Relaxed surfaces of Nb9SbGe2 (P-3c1)

Miller indices refer to the conventional cell with roughly a = 7.3 Å, c = 9.0 Å. A slab's termination, or an adsorbate's site, needn't be the most stable one. Unless it was free, the lattice is the bulk crystal's, which may come from another functional.

A (10-10) slab (8 Ge, 36 Nb and 4 Sb atoms), relaxed in r2SCAN with the first 16 atoms held:
48
Lattice="7.3545 0 0 0 8.9792 0 0 0 26.386" pbc="T T F"
Nb 6.486 0.777 11.55
Nb 0.868 5.267 11.55
Sb 3.677 0 12.088
Nb 1.748 2.245 12.088
Sb 3.677 4.49 12.088
Nb 5.607 6.734 12.088
Nb 6.486 3.713 12.627
Nb 0.868 8.202 12.627
Nb 4.642 2.245 13.759
Nb 2.713 6.734 13.759
Ge 0 1.461 14.211
Ge 0 5.951 14.211
Nb 1.806 3.713 14.252
Nb 5.548 8.202 14.252
Nb 2.739 0.777 14.79
Nb 4.615 5.267 14.79
Nb 1.056 2.373 7.594
Nb 6.299 6.863 7.594
Nb 5.632 3.481 7.913
Nb 1.723 7.971 7.913
Ge 3.691 1.431 7.999
Ge 3.663 5.921 7.999
Nb 6.583 0.799 8.469
Nb 0.772 5.289 8.469
Nb 2.707 3.717 9.381
Nb 4.648 8.207 9.381
Nb 1.783 0.718 9.883
Nb 5.571 5.207 9.883
Ge 0.022 3.024 10.048
Ge 7.333 7.514 10.048
Nb 4.679 2.295 10.444
Nb 2.675 6.785 10.444
Nb 6.398 3.698 15.807
Nb 0.957 8.188 15.807
Ge 3.671 3.015 16.231
Ge 3.683 7.504 16.231
Nb 5.483 0.808 16.369
Nb 1.872 5.297 16.369
Nb 0.989 2.287 16.844
Nb 6.365 6.776 16.844
Nb 2.916 0.735 17.802
Nb 4.438 5.225 17.802
Nb 5.271 2.47 18.411
Nb 2.083 6.96 18.411
Sb 0.052 0.084 18.54
Sb 7.302 4.574 18.54
Nb 2.689 3.627 18.714
Nb 4.666 8.116 18.714

A (0001) slab (8 Ge, 36 Nb and 4 Sb atoms), relaxed in r2SCAN with the first 24 atoms held:
48
Lattice="7.3545 0 0 -3.6773 6.3692 0 0 0 31.9615" pbc="T T F"
Sb 0 0 11.88
Nb 2.809 0.539 12.657
Nb 5.484 2.164 12.657
Nb 2.739 3.667 12.657
Ge 0 4.246 13.341
Nb 5.425 0 14.124
Nb 0.965 1.671 14.124
Nb -2.713 4.698 14.124
Ge 3.677 2.123 14.908
Nb -0.938 2.702 15.592
Nb 1.806 4.206 15.592
Nb -0.868 5.831 15.592
Sb 0 0 16.369
Nb 4.545 0.539 17.146
Nb 1.871 2.164 17.146
Nb 4.615 3.667 17.146
Ge 0 4.246 17.83
Nb 1.929 0 18.614
Nb -0.965 1.671 18.614
Nb 2.713 4.698 18.614
Ge 3.677 2.123 19.398
Nb 0.938 2.702 20.082
Nb -1.806 4.206 20.082
Nb 0.868 5.831 20.082
Sb 0 0 7.416
Nb 4.348 0.533 8.299
Nb 1.965 2.338 8.299
Nb 4.719 3.499 8.299
Ge 0 4.246 9.038
Nb 1.916 0.108 9.599
Nb 6.303 1.605 9.599
Nb 2.813 4.656 9.599
Ge 3.677 2.123 10.502
Nb 0.939 2.642 11.091
Nb -1.858 4.235 11.091
Nb 0.92 5.861 11.091
Sb 0 0 20.796
Nb 2.759 0.512 21.666
Nb 5.531 2.134 21.666
Nb 2.741 3.724 21.666
Ge 0 4.246 22.196
Nb 0.805 1.689 23.114
Nb -2.617 4.827 23.114
Nb 1.812 6.222 23.114
Ge 3.677 2.123 23.75
Nb -1.052 2.961 24.406
Nb 1.639 3.977 24.406
Nb -0.587 5.8 24.406

A (10-11) slab (16 Ge, 72 Nb and 8 Sb atoms), relaxed in r2SCAN:
96
Lattice="7.3545 0 0 0 22.0176 0 0 0 25.2027" pbc="T T F"
Nb 1.961 5.377 7.557
Nb 1.85 12.817 7.554
Nb 1.699 20.261 7.554
Sb 7.321 7.356 8.518
Sb 3.704 18.286 8.506
Ge 7.342 -0.002 8.746
Ge 3.676 3.62 8.702
Ge 3.673 11.036 8.739
Ge 0.027 14.61 8.697
Nb 2.724 0.811 8.802
Nb 0.979 10.202 8.804
Nb 6.486 11.932 8.82
Nb 4.573 21.123 8.808
Nb 0.94 2.825 8.863
Nb 6.451 4.489 8.864
Nb 4.472 6.357 8.869
Nb 2.813 8.209 8.874
Nb 4.557 13.741 8.871
Nb 2.719 15.447 8.858
Nb 0.862 17.418 8.872
Nb 6.554 19.277 8.876
Nb 5.538 1.842 9.76
Nb 5.411 9.154 9.803
Nb 5.576 16.452 9.793
Nb 1.832 5.465 10.031
Nb 1.82 20.15 10.027
Nb 1.861 12.838 10.051
Nb 2.711 2.755 11.242
Nb 4.618 4.575 11.243
Nb 6.4 13.766 11.237
Nb 0.949 15.585 11.249
Nb 0.877 0.914 11.301
Nb 6.417 6.409 11.31
Nb 0.955 8.19 11.308
Nb 2.786 10.039 11.299
Nb 4.55 11.929 11.322
Nb 2.76 17.405 11.308
Nb 4.635 19.196 11.295
Nb 6.476 21.034 11.312
Ge 7.348 3.663 11.371
Ge 3.687 7.306 11.371
Sb 7.332 10.965 11.375
Ge 3.691 14.679 11.365
Ge 7.351 18.287 11.376
Sb 3.693 22.006 11.375
Nb 5.481 16.523 12.548
Nb 5.588 1.812 12.554
Nb 1.812 5.527 12.623
Nb 5.489 9.098 12.58
Nb 1.911 12.813 12.649
Nb 1.804 20.119 12.655
Sb 3.655 3.659 13.828
Ge 0.01 7.319 13.832
Ge 3.671 10.962 13.832
Sb 0.015 14.636 13.827
Ge 3.673 18.355 13.827
Ge 0.013 21.963 13.838
Nb 0.873 2.696 13.881
Nb 6.463 4.586 13.904
Nb 4.632 6.435 13.895
Nb 2.74 8.216 13.892
Nb 4.554 13.711 13.902
Nb 2.798 15.608 13.89
Nb 0.957 17.446 13.908
Nb 6.438 19.238 13.894
Nb 2.723 0.859 13.965
Nb 0.941 10.05 13.96
Nb 6.388 11.87 13.961
Nb 4.626 21.057 13.954
Nb 5.538 1.786 15.152
Nb 5.509 9.16 15.172
Nb 5.497 16.492 15.176
Nb 1.734 5.471 15.399
Nb 1.86 12.783 15.442
Nb 1.899 20.19 15.41
Nb 0.88 0.883 16.331
Nb 6.49 6.416 16.329
Nb 0.794 8.268 16.334
Nb 2.773 10.135 16.339
Nb 4.617 11.8 16.339
Nb 2.877 17.365 16.327
Nb 4.539 19.224 16.331
Nb 6.396 21.195 16.344
Nb 2.809 2.693 16.382
Nb 4.656 4.423 16.398
Nb 6.401 13.814 16.4
Nb 0.896 15.519 16.395
Ge 3.705 0.014 16.506
Ge 7.35 3.588 16.464
Ge 7.353 11.005 16.501
Ge 3.665 14.626 16.457
Sb 3.643 7.269 16.685
Sb 0.027 18.356 16.697
Nb 5.527 1.807 17.648
Nb 5.638 9.248 17.646
Nb 5.376 16.381 17.649

A (10-14) slab (20 Ge, 90 Nb and 10 Sb atoms), relaxed in r2SCAN:
120
Lattice="7.3545 0 0 0 27.0128 0 0 0 24.3595" pbc="T T F"
Nb 2.697 0.567 7.667
Nb 4.766 5.168 7.716
Nb 2.624 9.702 7.663
Nb 4.658 14.073 7.667
Nb 2.589 18.675 7.716
Nb 4.731 23.208 7.663
Sb 7.31 1.579 7.85
Sb 0.044 15.086 7.85
Nb 2.017 4.025 8.009
Nb 5.494 8.456 7.982
Nb 2.05 12.948 7.986
Nb 5.337 17.531 8.009
Nb 1.86 21.962 7.982
Nb 5.305 26.454 7.986
Ge 0.055 6.063 8.088
Ge 7.349 10.528 8.11
Ge 7.3 19.569 8.088
Ge 0.005 24.034 8.11
Nb 4.525 11.232 8.542
Nb 2.83 24.738 8.542
Nb 4.41 2.207 8.577
Nb 2.911 6.668 8.558
Nb 2.944 15.714 8.577
Nb 4.444 20.175 8.558
Nb 6.381 3.802 9.481
Nb 0.958 8.252 9.499
Nb 6.391 12.743 9.537
Nb 0.973 17.308 9.481
Nb 6.397 21.758 9.499
Nb 0.963 26.249 9.537
Nb 1.899 2.281 9.991
Nb 5.531 6.77 10.011
Nb 1.868 11.316 10.002
Nb 5.455 15.788 9.991
Nb 1.823 20.276 10.011
Nb 5.486 24.822 10.002
Ge 3.707 4.505 10.187
Sb 3.694 9.002 10.187
Ge 3.7 13.492 10.155
Ge 3.647 18.011 10.187
Sb 3.66 22.508 10.187
Ge 3.654 26.999 10.155
Nb 6.363 0.674 10.564
Nb 0.974 5.22 10.581
Nb 6.483 9.712 10.623
Nb 0.991 14.18 10.564
Nb 6.381 18.726 10.581
Nb 0.872 23.219 10.623
Nb 4.579 2.24 11.617
Nb 4.685 11.328 11.604
Nb 2.775 15.746 11.617
Nb 2.669 24.835 11.604
Nb 2.746 6.726 11.67
Nb 4.609 20.232 11.67
Nb 1.804 0.702 12.153
Sb 0 2.985 12.18
Nb 5.55 5.267 12.207
Ge 0.032 7.465 12.171
Nb 1.735 9.738 12.18
Ge 0.032 12.011 12.189
Nb 5.55 14.209 12.153
Sb 0 16.491 12.18
Nb 1.804 18.774 12.207
Ge 7.323 20.972 12.171
Nb 5.619 23.244 12.18
Ge 7.323 25.517 12.189
Nb 2.775 3.73 12.742
Nb 2.746 12.75 12.689
Nb 4.579 17.236 12.742
Nb 4.609 26.256 12.689
Nb 4.685 8.148 12.756
Nb 2.669 21.654 12.756
Nb 6.483 9.764 13.737
Nb 0.872 23.27 13.737
Nb 6.381 0.75 13.779
Nb 0.991 5.296 13.796
Nb 0.974 14.256 13.779
Nb 6.363 18.802 13.796
Ge 3.647 1.465 14.173
Ge 3.7 5.984 14.205
Sb 3.694 10.474 14.173
Ge 3.707 14.971 14.173
Ge 3.654 19.49 14.205
Sb 3.66 23.98 14.173
Nb 5.531 12.706 14.349
Nb 1.823 26.213 14.349
Nb 5.455 3.688 14.369
Nb 1.868 8.16 14.357
Nb 1.899 17.195 14.369
Nb 5.486 21.667 14.357
Nb 6.391 6.733 14.822
Nb 0.963 20.239 14.822
Nb 0.973 2.168 14.879
Nb 0.958 11.224 14.861
Nb 6.381 15.674 14.879
Nb 6.397 24.731 14.861
Nb 2.944 3.762 15.783
Nb 4.525 8.244 15.818
Nb 2.911 12.808 15.802
Nb 4.41 17.269 15.783
Nb 2.83 21.751 15.818
Nb 4.444 26.314 15.802
Ge 7.349 8.948 16.249
Ge 0.005 22.454 16.249
Ge 0.055 13.413 16.272
Ge 7.3 26.92 16.272
Nb 5.337 1.945 16.35
Nb 2.05 6.528 16.373
Nb 5.494 11.02 16.377
Nb 2.017 15.451 16.35
Nb 5.305 20.034 16.373
Nb 1.86 24.526 16.377
Sb 0.044 4.39 16.51
Sb 7.31 17.897 16.51
Nb 2.589 0.801 16.644
Nb 4.766 14.308 16.644
Nb 4.658 5.403 16.693
Nb 2.624 9.774 16.697
Nb 2.697 18.909 16.693
Nb 4.731 23.28 16.697

A (12-32) slab (20 Ge, 90 Nb and 10 Sb atoms), relaxed in r2SCAN:
120
Lattice="11.6067 0 0 2.2864 17.0808 0 0 0 24.4844" pbc="T T F"
Nb 3.422 3.194 7.679
Nb 3.315 10.101 7.716
Nb 12.772 14.628 7.74
Nb 7.982 15.975 7.733
Nb 10.307 4.444 7.768
Nb 8.143 8.974 7.77
Sb 5.896 4.739 7.904
Sb 6.974 13.214 7.915
Nb 0.842 1.781 8.029
Nb 5.505 7.652 8.041
Nb 4.053 13.083 8.018
Nb 6.522 1.611 8.071
Nb 11.157 7.327 8.055
Ge 2.36 7.535 8.147
Nb 10.165 13.231 8.084
Ge 3.528 16.094 8.149
Ge 9.314 1.837 8.171
Ge 10.498 10.445 8.169
Nb 3.58 0.799 8.603
Nb 1.053 4.937 8.6
Nb 8.204 6.577 8.63
Nb 5.685 10.569 8.613
Nb 12.8 12.261 8.613
Nb 10.324 16.287 8.638
Nb 12.797 9.706 9.499
Nb 12.762 16.782 9.539
Nb 8.204 4.075 9.572
Nb 3.466 5.444 9.573
Nb 8.106 11.095 9.59
Nb 5.824 15.469 9.601
Nb 11.068 2.87 10.03
Nb 9.871 8.486 10.033
Nb 5.282 2.795 10.074
Nb 4.126 8.491 10.086
Nb 2.919 14.217 10.09
Nb 8.76 14.249 10.063
Ge 10.465 5.699 10.211
Ge 6.966 8.551 10.236
Ge 11.632 14.257 10.22
Ge 8.101 17.076 10.243
Sb 2.348 2.844 10.252
Sb 3.47 11.363 10.255
Nb 1.188 0.22 10.649
Nb 8.051 1.684 10.644
Nb 1.136 7.334 10.641
Nb 10.415 11.736 10.64
Nb 5.792 5.988 10.653
Nb 5.782 13.086 10.675
Nb 8.133 6.363 11.638
Nb 10.455 16.361 11.628
Nb 3.519 0.638 11.727
Nb 1.182 5.013 11.726
Nb 5.878 10.69 11.717
Nb 12.746 12.14 11.72
Sb 10.463 0.96 12.242
Ge 6.983 3.828 12.222
Nb 9.835 3.815 12.223
Ge 3.479 6.617 12.244
Sb 11.607 9.5 12.242
Nb 8.693 9.597 12.189
Ge 8.128 12.383 12.241
Nb 7.467 15.142 12.212
Nb 4.14 3.858 12.272
Nb 2.913 9.403 12.295
Ge 4.624 15.172 12.262
Nb 13.378 15.185 12.261
Nb 5.801 1.282 12.758
Nb 10.467 6.86 12.764
Nb 5.729 8.31 12.767
Nb 3.474 12.637 12.846
Nb 10.424 13.987 12.759
Nb 1.151 2.639 12.856
Nb 1.269 0.235 13.841
Nb 8.133 1.699 13.836
Nb 5.825 5.914 13.809
Nb 1.192 7.264 13.845
Nb 10.471 11.665 13.844
Nb 5.815 13.012 13.831
Ge 3.506 1.924 14.242
Sb 8.137 7.637 14.23
Ge 4.641 10.448 14.249
Sb 9.259 16.156 14.232
Ge 11.582 4.743 14.265
Ge 12.748 13.301 14.273
Nb 2.847 4.751 14.421
Nb 8.688 4.783 14.395
Nb 7.481 10.509 14.399
Nb 6.325 16.204 14.41
Nb 1.735 10.514 14.451
Nb 12.145 16.13 14.454
Nb 10.451 2.218 14.946
Nb 5.783 3.531 14.883
Nb 3.501 7.905 14.894
Nb 8.141 13.556 14.911
Nb 3.403 14.925 14.912
Nb 10.416 9.294 14.985
Nb 1.283 2.713 15.847
Nb 5.74 1.12 15.881
Nb 10.413 6.739 15.871
Nb 5.921 8.431 15.871
Nb 3.403 12.423 15.854
Nb 10.553 14.063 15.885
Ge 11.613 0.082 16.313
Ge 8.078 2.906 16.335
Ge 12.716 8.554 16.315
Ge 9.247 11.465 16.337
Nb 2.799 0.308 16.414
Nb 1.442 5.769 16.401
Nb 6.102 11.348 16.444
Nb 12.057 11.673 16.43
Nb 8.478 0.138 16.455
Nb 7.553 5.916 16.467
Sb 4.633 5.786 16.569
Sb 5.711 14.26 16.58
Nb 10.441 4.371 16.744
Nb 3.464 10.026 16.714
Nb 12.906 14.555 16.716
Nb 3.625 3.025 16.751
Nb 8.291 8.899 16.768
Nb 8.185 15.806 16.805

A (11-20) slab (12 Ge, 54 Nb and 6 Sb atoms), relaxed in r2SCAN with the first 24 atoms held:
72
Lattice="8.9792 0 0 0 12.7384 0 0 0 24.9437" pbc="T T F"
Nb 5.267 2.702 11.137
Nb 5.267 5.831 11.067
Nb 8.202 6.908 11.067
Nb 8.202 10.036 11.137
Nb 2.245 1.671 11.164
Nb 2.245 11.067 11.164
Nb 2.245 6.369 11.947
Nb 0.777 4.206 12.005
Nb 3.713 8.533 12.005
Nb 6.734 0 12.129
Nb 8.202 2.164 12.07
Nb 5.267 10.575 12.07
Nb 3.713 3.667 12.938
Nb 6.734 4.698 12.912
Nb 6.734 8.04 12.912
Nb 0.777 9.071 12.938
Nb 3.713 0.539 13.008
Nb 0.777 12.2 13.008
Ge 1.461 2.123 13.876
Ge 5.951 2.123 13.876
Sb 0 6.369 13.876
Sb 4.49 6.369 13.876
Ge 3.029 10.615 13.876
Ge 7.518 10.615 13.876
Nb 8.402 0.417 7.567
Nb 8.015 3.837 7.621
Nb 2.426 4.599 7.632
Nb 2.063 8.14 7.632
Nb 5.454 8.901 7.621
Nb 5.067 12.321 7.567
Nb 2.245 0 8.443
Nb 3.739 2.165 8.494
Nb 5.245 4.251 8.535
Nb 6.734 6.369 8.544
Nb 8.223 8.488 8.535
Nb 0.751 10.574 8.494
Nb 6.788 1.615 9.069
Nb 0.73 2.747 9.128
Nb 3.759 9.991 9.128
Nb 6.681 11.123 9.069
Nb 0.824 5.811 9.151
Nb 3.666 6.928 9.151
Sb 8.972 0.012 10.284
Ge 7.521 4.246 10.252
Ge 3.012 4.257 10.258
Ge 1.478 8.481 10.258
Ge 5.948 8.493 10.252
Sb 4.497 12.726 10.284
Nb 8.266 3.586 14.74
Nb 2.148 4.761 14.74
Nb 2.342 7.977 14.74
Nb 5.203 9.152 14.74
Nb 8.134 0.572 14.771
Nb 5.335 12.167 14.771
Nb 2.245 0 15.637
Nb 3.71 2.165 15.686
Nb 5.254 4.206 15.748
Nb 8.215 8.532 15.748
Nb 0.78 10.573 15.686
Nb 6.734 6.369 15.79
Nb 6.633 1.78 16.635
Nb 6.836 10.959 16.635
Nb 0.896 2.65 16.652
Nb 0.675 5.877 16.713
Nb 3.814 6.862 16.713
Nb 3.594 10.088 16.652
Ge 7.64 4.201 17.263
Ge 2.909 4.367 17.254
Ge 1.58 8.371 17.254
Ge 5.829 8.538 17.263
Sb 8.914 0.051 17.481
Sb 4.555 12.687 17.481

A (10-12) slab (12 Ge, 54 Nb and 6 Sb atoms), relaxed in r2SCAN:
72
Lattice="7.3545 0 0 0 15.585 0 0 0 25.7887" pbc="T T F"
Nb 2.335 3.887 7.542
Nb 1.189 0.905 8.04
Nb 2.55 8.623 8.044
Ge 3.864 1.76 8.111
Ge 7.211 9.542 8.177
Nb 6.626 2.433 8.443
Nb 4.464 10.231 8.455
Nb 5.27 7.533 8.627
Nb 5.796 15.334 8.596
Nb 4.641 4.248 9.052
Sb 0.063 5.23 9.071
Nb 6.421 12.045 9.071
Sb 3.64 13.009 9.07
Nb 2.879 6.04 9.63
Nb 1.794 10.828 9.672
Nb 0.783 13.848 9.656
Nb 1.919 2.998 9.82
Nb 2.755 0.002 10.07
Nb 0.964 7.815 10.105
Ge 0.037 0.863 10.586
Ge 3.622 8.678 10.58
Nb 4.678 1.717 10.753
Nb 6.346 9.501 10.781
Nb 5.478 6.523 11.014
Nb 5.566 14.268 10.991
Nb 6.477 3.458 11.38
Nb 4.538 11.25 11.358
Ge 3.738 4.291 11.71
Ge 7.313 12.053 11.701
Nb 0.988 5.116 11.985
Nb 2.693 12.898 11.992
Nb 1.886 2.178 12.315
Nb 1.794 9.966 12.277
Nb 2.792 6.88 12.573
Nb 0.884 14.665 12.556
Sb 0 7.76 12.894
Sb 3.677 15.553 12.894
Nb 6.47 0.855 13.233
Nb 4.562 8.64 13.215
Nb 5.561 5.554 13.512
Nb 5.469 13.342 13.473
Nb 4.661 2.622 13.797
Nb 6.366 10.404 13.803
Ge 0.041 3.467 14.087
Ge 3.617 11.229 14.078
Nb 2.816 4.27 14.431
Nb 0.878 12.062 14.408
Nb 1.788 1.252 14.798
Nb 1.876 8.997 14.775
Nb 1.009 6.019 15.008
Nb 2.676 13.803 15.036
Ge 3.732 6.842 15.208
Ge 7.317 14.657 15.203
Nb 6.39 7.705 15.684
Nb 4.599 15.518 15.719
Nb 5.436 12.522 15.969
Nb 6.572 1.672 16.132
Nb 5.56 4.692 16.116
Nb 4.476 9.48 16.159
Sb 3.714 2.511 16.719
Nb 0.934 3.475 16.717
Sb 7.292 10.29 16.718
Nb 2.713 11.272 16.737
Nb 1.559 0.186 17.193
Nb 2.085 7.987 17.162
Nb 2.89 5.289 17.334
Nb 0.729 13.087 17.345
Ge 0.144 5.978 17.612
Nb 4.805 6.897 17.745
Ge 3.49 13.76 17.678
Nb 6.165 14.615 17.748
Nb 5.019 11.633 18.247

A (01-12) slab (12 Ge, 54 Nb and 6 Sb atoms), relaxed in r2SCAN with the first 24 atoms held:
72
Lattice="7.3545 0 0 0 15.585 0 0 0 24.9457" pbc="T T F"
Nb 6.416 2.656 11.109
Nb 4.642 5.133 11.06
Nb 6.486 7.785 11.133
Nb 4.615 10.449 11.109
Nb 6.39 12.926 11.06
Nb 4.545 15.578 11.133
Nb 1.806 3.885 11.976
Nb 1.748 6.499 12.022
Nb 1.871 11.678 11.976
Nb 1.929 14.292 12.022
Nb 1.871 1.321 12.069
Nb 1.806 9.113 12.069
Nb 4.615 2.55 12.935
Nb 6.486 5.213 12.912
Nb 6.416 10.342 12.935
Nb 4.545 13.006 12.912
Nb 6.39 0.072 12.985
Nb 4.642 7.865 12.985
Ge 0 2.629 13.828
Ge 3.677 10.421 13.828
Sb 3.677 5.206 13.857
Ge 0 7.783 13.886
Sb 0 12.998 13.857
Ge 3.677 15.575 13.886
Nb 3.037 2.439 7.625
Nb 0.645 5.054 7.6
Nb 3.006 7.602 7.575
Nb 0.641 10.231 7.625
Nb 3.032 12.846 7.6
Nb 0.671 15.394 7.575
Nb 5.512 1.381 8.474
Nb 5.482 3.947 8.509
Nb 5.578 6.524 8.487
Nb 5.519 9.174 8.474
Nb 5.549 11.74 8.509
Nb 5.454 14.316 8.487
Nb 0.998 2.628 9.114
Nb 2.665 5.15 9.111
Nb 0.973 7.78 9.101
Nb 2.68 10.42 9.114
Nb 1.012 12.942 9.111
Nb 2.704 15.572 9.101
Ge 0.016 5.204 10.228
Ge 3.662 12.997 10.228
Ge 3.665 2.566 10.262
Sb 3.672 7.787 10.279
Ge 0.012 10.359 10.262
Sb 0.005 15.579 10.279
Nb 1.034 0.074 14.714
Nb 2.646 2.559 14.747
Nb 0.985 5.198 14.731
Nb 2.643 7.866 14.714
Nb 1.031 10.351 14.747
Nb 2.692 12.991 14.731
Nb 5.525 1.309 15.665
Nb 5.584 3.893 15.688
Nb 5.55 6.533 15.738
Nb 5.506 9.102 15.665
Nb 5.448 11.686 15.688
Nb 5.482 14.325 15.738
Nb 0.731 2.63 16.617
Nb 0.793 7.748 16.627
Nb 2.947 10.423 16.617
Nb 2.884 15.54 16.627
Nb 2.827 5.297 16.7
Nb 0.85 13.089 16.7
Ge 0.137 0.032 17.213
Ge 3.541 7.824 17.213
Ge 0.141 5.209 17.25
Ge 3.537 13.001 17.25
Sb 3.583 2.633 17.465
Sb 0.094 10.425 17.465

A (10-13) slab (16 Ge, 72 Nb and 8 Sb atoms), relaxed in r2SCAN with the first 39 atoms held:
96
Lattice="7.3545 0 0 3.6773 21.1122 0 0 0 25.9739" pbc="T T F"
Nb 6.39 4.377 10.922
Sb 3.677 9.583 10.955
Nb 8.319 14.79 10.989
Nb 5.548 7.295 11.172
Ge 3.677 5.119 11.439
Nb 6.486 10.401 11.429
Nb 4.615 20.907 11.453
Nb 1.929 2.864 11.633
Ge 3.677 0.609 11.826
Nb 8.293 5.934 11.812
Nb 10.164 16.439 11.836
Nb 9.226 19.546 12.093
Nb 6.39 1.352 12.343
Nb 4.642 12.05 12.276
Sb 7.355 17.257 12.31
Nb 5.484 14.969 12.527
Nb 2.739 7.468 12.808
Ge 7.355 12.793 12.793
Nb 4.545 18.075 12.784
Nb 9.102 10.538 12.987
Nb 4.545 3.001 13.19
Ge 7.355 8.283 13.181
Nb 2.739 13.608 13.166
Nb 5.484 6.108 13.447
Nb 6.39 19.724 13.631
Sb 7.355 3.819 13.664
Nb 4.642 9.026 13.698
Nb 1.871 1.53 13.881
Nb 2.809 4.637 14.138
Ge 3.677 20.467 14.148
Nb 8.293 15.142 14.162
Nb 9.284 18.212 14.341
Nb 4.615 0.17 14.521
Nb 6.486 10.675 14.544
Ge 3.677 15.957 14.535
Nb 5.548 13.781 14.802
Nb 8.319 6.286 14.985
Sb 3.677 11.493 15.019
Nb 6.39 16.7 15.052
Nb 9.942 18.944 7.689
Ge 7.279 19.87 7.975
Nb 4.667 14.395 8.068
Nb 5.347 17.852 8.086
Sb 7.426 15.409 8.166
Nb 4.526 20.465 8.381
Nb 2.57 10.082 8.454
Nb 9.396 13.267 8.487
Ge 7.329 10.937 8.826
Nb 2.949 16.107 8.814
Nb 5.577 8.771 8.947
Nb 4.74 5.496 8.952
Ge 7.391 6.445 9.236
Nb 4.528 11.664 9.2
Nb 2.775 1.053 9.283
Nb 2.04 4.374 9.381
Sb 7.352 1.972 9.533
Nb 2.899 7.093 9.649
Nb 8.364 17.788 9.576
Nb 9.197 20.848 9.676
Nb 6.381 13.253 10.07
Nb 4.493 2.712 10.167
Nb 5.465 16.312 10.213
Ge 3.666 18.56 10.193
Nb 8.278 8.784 10.426
Nb 6.402 19.334 10.528
Ge 3.678 14.046 10.581
Nb 9.204 11.886 10.673
Nb 1.846 9.195 15.307
Ge 3.669 7.039 15.394
Nb 6.383 1.739 15.482
Nb 8.277 12.3 15.553
Ge 3.663 2.554 15.802
Nb 5.443 4.782 15.774
Nb 4.5 18.378 15.84
Nb 6.375 7.827 15.903
Nb 1.806 0.299 16.182
Nb 2.911 13.992 16.328
Nb 0.956 3.3 16.427
Sb 7.333 19.098 16.474
Nb 9.398 16.737 16.586
Ge 7.392 14.635 16.742
Nb 10.107 20.043 16.726
Nb 4.535 9.418 16.776
Nb 5.575 12.324 17.031
Nb 4.757 15.579 17.022
Nb 2.926 4.978 17.169
Ge 7.319 10.15 17.153
Nb 2.022 7.812 17.485
Nb 2.564 10.988 17.517
Nb 4.447 0.629 17.63
Sb 7.4 5.684 17.82
Nb 5.333 3.249 17.904
Nb 4.642 6.697 17.91
Ge 7.226 1.207 18.08
Nb 2.525 2.084 18.305
Nb 5.098 20.165 18.28

A (02-21) slab (16 Ge, 72 Nb and 8 Sb atoms), relaxed in r2SCAN with the first 36 atoms held:
96
Lattice="7.3545 0 0 -3.6773 19.0545 0 0 0 27.5002" pbc="T T F"
Nb 0.938 11.085 11.82
Nb -1.871 12.73 11.809
Nb 0.965 14.278 11.782
Nb -2.809 17.504 11.839
Nb 5.607 0.013 11.856
Nb 0.868 1.577 11.873
Nb 4.642 4.803 11.93
Nb 1.806 6.351 11.904
Nb 4.615 7.996 11.892
Ge 0 4.216 12.618
Ge 3.677 10.634 12.595
Sb 0 16.952 12.607
Nb -0.938 6.854 13.321
Nb 1.871 8.498 13.309
Nb -0.965 10.046 13.283
Nb 2.809 13.273 13.34
Nb 2.713 0.572 13.431
Nb 5.548 2.12 13.405
Nb 2.739 3.764 13.393
Nb -1.929 14.836 13.357
Nb 2.809 16.4 13.374
Ge 3.677 6.403 14.095
Sb 0 12.721 14.107
Ge 3.677 19.039 14.119
Nb 0.938 2.622 14.822
Nb 5.484 4.267 14.81
Nb 0.965 5.815 14.783
Nb 4.545 9.042 14.841
Nb 1.929 10.605 14.858
Nb 4.545 12.168 14.875
Nb 0.965 15.395 14.932
Nb -1.871 16.943 14.905
Nb 0.938 18.588 14.894
Ge 3.677 2.171 15.596
Sb 0 8.489 15.608
Ge 3.677 14.807 15.62
Nb 6.732 1.579 7.563
Nb 2.595 17.752 7.593
Nb -2.059 18.79 7.584
Ge -0.036 4.183 8.319
Ge -0.027 16.939 8.254
Nb 4.695 0.63 8.841
Nb 4.598 3.647 8.845
Nb 1.79 1.994 8.893
Nb -2.924 16.476 8.926
Nb 0.968 7.182 9.014
Nb -1.572 8.312 9.031
Nb 1.933 14.626 8.987
Nb 0.644 10.085 9.089
Nb 4.687 13.429 9.056
Sb 3.696 6.335 9.598
Ge 7.32 0.032 9.739
Ge -0.002 12.717 9.726
Nb 1.805 4.21 10.35
Nb -0.989 15.32 10.305
Nb 1.879 16.912 10.281
Nb -0.991 18.577 10.275
Nb 6.399 2.644 10.364
Nb -0.809 5.878 10.353
Nb 2.625 9.071 10.398
Nb -1.802 10.471 10.393
Nb 2.87 12.289 10.388
Sb 3.663 2.13 11.175
Ge 3.677 14.885 11.17
Ge 0.009 8.453 11.251
Nb 6.348 1.619 16.305
Nb 1.875 0.08 16.368
Nb 2.851 4.752 16.363
Nb 5.49 6.4 16.367
Nb 2.737 7.966 16.365
Nb -0.977 11.099 16.429
Nb 1.911 12.712 16.426
Nb -0.961 14.373 16.394
Nb 2.726 17.433 16.389
Ge 3.641 10.578 16.996
Ge -0.006 16.961 16.967
Sb 0.021 4.271 17.114
Nb 4.419 0.482 17.771
Nb 2.063 2.282 17.783
Nb 4.6 3.628 17.762
Nb 5.443 8.624 17.833
Nb 4.5 13.154 17.84
Nb 1.795 14.953 17.847
Nb -2.637 16.399 17.847
Nb 0.965 6.938 17.894
Nb 1.019 10.009 17.906
Ge 3.665 6.409 18.411
Ge 0.008 12.724 18.442
Sb 7.301 0.155 18.654
Nb -2.046 10.882 19.139
Nb -1.015 18.244 19.145
Nb 3.018 8.993 19.157
Nb 2.648 11.963 19.182
Nb -0.657 15.368 19.169
Nb 1.624 17.127 19.201
Sb 3.678 14.828 20.065
